Relaxed crystal structures

LiTlWO4 (F-43m), relaxed in r2SCAN:
{"group": "F-43m", "cell": {"a": 8.359}, "sites": [["W", "4a", 0, 0, 0], ["Li", "4c", 0.25, 0.25, 0.25], ["Tl", "4b", 0.5, 0.5, 0.5], ["O", "16e", 0.1224, 0.1224, 0.1224]]}

Pb3WO6 (P1), relaxed in r2SCAN:
{"group": "P1", "cell": {"a": 6.24, "b": 6.261, "c": 8.35, "alpha": 89.56, "beta": 92.3, "gamma": 91.2}, "sites": [["W", "1a", 0, 0, 0], ["W", "1a", 0.5478, 0.4872, 0.4838], ["Pb", "1a", 0.0471, 0.0056, 0.5081], ["Pb", "1a", 0.4952, 0.4962, -0.0029], ["Pb", "1a", 0.5735, 0.0054, 0.2544], ["Pb", "1a", -0.0175, 0.5156, 0.283], ["Pb", "1a", 0.5684, 1.0088, 0.7752], ["Pb", "1a", -0.0365, 0.514, 0.7625], ["O", "1a", 0.1337, 0.2465, 0.0478], ["O", "1a", 0.7779, 0.7372, -0.0768], ["O", "1a", 0.2232, 0.8344, 0.9661], ["O", "1a", 0.6845, 0.1591, 0.0163], ["O", "1a", -0.0644, 0.9104, 0.2083], ["O", "1a", 0.9358, 0.0766, 0.7769], ["O", "1a", 0.8432, 0.6615, 0.5194], ["O", "1a", 0.3392, 0.293, 0.4338], ["O", "1a", 0.6101, 0.3998, 0.6975], ["O", "1a", 0.6085, 0.5622, 0.2619], ["O", "1a", 0.3895, 0.7125, 0.5176], ["O", "1a", 0.7797, 0.2361, 0.4201]]}

Pb3WO6 (P1), relaxed in r2SCAN:
{"group": "P1", "cell": {"a": 5.93, "b": 6.379, "c": 6.049, "alpha": 57.64, "beta": 64.46, "gamma": 94.38}, "sites": [["W", "1a", 0, 0, 0], ["Pb", "1a", 0.5202, 0.4682, 0.011], ["Pb", "1a", 0.2858, 0.7215, 0.4892], ["Pb", "1a", 0.7752, 0.2163, 0.5564], ["O", "1a", 0.1191, 0.2378, 0.0515], ["O", "1a", 0.865, 0.8536, 0.8472], ["O", "1a", 0.2594, 0.8644, 0.9794], ["O", "1a", 0.6755, 0.1449, 0.0116], ["O", "1a", 0.7172, 0.7163, 0.4233], ["O", "1a", 0.1962, 0.3316, 0.5395]]}

Pb3WO6 (Pc), relaxed in r2SCAN:
{"group": "Pn", "cell": {"a": 6.299, "b": 6.211, "c": 8.325, "beta": 89.58}, "sites": [["W", "2a", 0, 0.7271, 0], ["Pb", "2a", 0.0087, 0.7758, 0.5079], ["Pb", "2a", 0.0177, 0.3024, 0.2647], ["Pb", "2a", 0.0192, 0.2945, 0.7852], ["O", "2a", 0.2339, 0.8727, 0.0456], ["O", "2a", 0.8214, 0.9456, 0.9597], ["O", "2a", 0.7429, 0.5005, 0.9268], ["O", "2a", 0.1643, 0.4205, 0.0253], ["O", "2a", 0.9094, 0.6594, 0.2105], ["O", "2a", 0.0759, 0.6678, 0.7772]]}
